Relaxed crystal structures

SrHo2PdO5 (P4/mbm), relaxed in r2SCAN:
{"group": "P4/mbm", "cell": {"a": 6.419, "c": 5.784}, "sites": [["Sr", "2a", 0, 0, 0], ["Ho", "4h", 0.1732, 0.6732, 0.5], ["Pd", "2d", 0, 0.5, 0], ["O", "2b", 0, 0, 0.5], ["O", "8k", 0.3551, 0.8551, 0.255]]}

RaHo2PdO5 (P4/mbm), relaxed in r2SCAN:
{"group": "P4/mbm", "cell": {"a": 6.532, "c": 5.894}, "sites": [["Ra", "2a", 0, 0, 0], ["Ho", "4h", 0.1741, 0.6741, 0.5], ["Pd", "2d", 0, 0.5, 0], ["O", "2b", 0, 0, 0.5], ["O", "8k", 0.3611, 0.8611, 0.2626]]}
